Relaxed point defects in SrPbSe2 (R-3m)

Each is one defect in a periodic cell, named by the atoms that it adds and removes. Nearby atoms may have rearranged, and its site needn't be the most stable one. Unless it was free, the lattice is the bulk crystal's, which may come from another functional.

One interstitial H atom (HPb12Se24Sr12, charge +1), loosely relaxed in r2SCAN+rVV10:
49
Lattice="-8.7642 2.53 -7.1815 -2.1911 -8.8551 -7.1815 -10.9553 1.265 7.1815" pbc="T T T"
Pb -10.958 -3.663 -10.961
Se -6.571 -6.33 -8.984
Se -13.134 -2.553 -8.963
Se -8.787 -2.576 -8.967
Se -10.96 -6.297 -8.939
H -10.934 -4.893 -8.409
Sr -17.539 -5.045 -7.201
Sr -10.939 -1.285 -7.183
Sr -6.587 -1.275 -7.192
Sr -13.254 -5.06 -7.098
Sr -8.648 -5.06 -7.087
Se -8.752 -7.606 -5.377
Se -4.383 -7.588 -5.408
Se -19.72 -3.785 -5.405
Se -15.369 -3.779 -5.36
Se -10.955 -3.832 -5.418
Se -6.524 -3.78 -5.359
Se -13.138 0.001 -5.396
Se -8.761 0.009 -5.378
Pb -11.099 1.231 -3.71
Pb -6.433 1.238 -3.709
Pb -15.312 -6.326 -3.558
Pb -10.941 -6.323 -3.6
Pb -6.561 -6.321 -3.57
Pb -13.148 -2.553 -3.573
Pb -17.544 -2.524 -3.571
Pb -8.764 -2.509 -3.589
Pb -15.37 1.262 -3.567
Pb -4.389 -2.538 -3.54
Se -13.14 -5.057 -1.799
Se -8.754 -5.053 -1.808
Se -15.334 -1.266 -1.797
Se -2.187 -1.271 -1.788
Se -10.936 -1.226 -1.799
Se -6.594 -1.242 -1.797
Se -17.534 2.521 -1.795
Se -13.159 2.529 -1.796
Sr -15.335 -3.794 -0.025
Sr -10.935 -3.786 -0.034
Sr -6.578 -3.796 -0.011
Sr -13.142 0.005 -0.021
Sr -4.385 0.002 -0.02
Sr -0.001 -0.007 -0.006
Sr -8.763 -0.043 0.083
Se -8.764 -2.552 1.806
Se -13.141 -2.521 1.767
Se -10.963 1.243 1.81
Se -15.341 1.269 1.786
Pb -10.942 -1.263 3.623
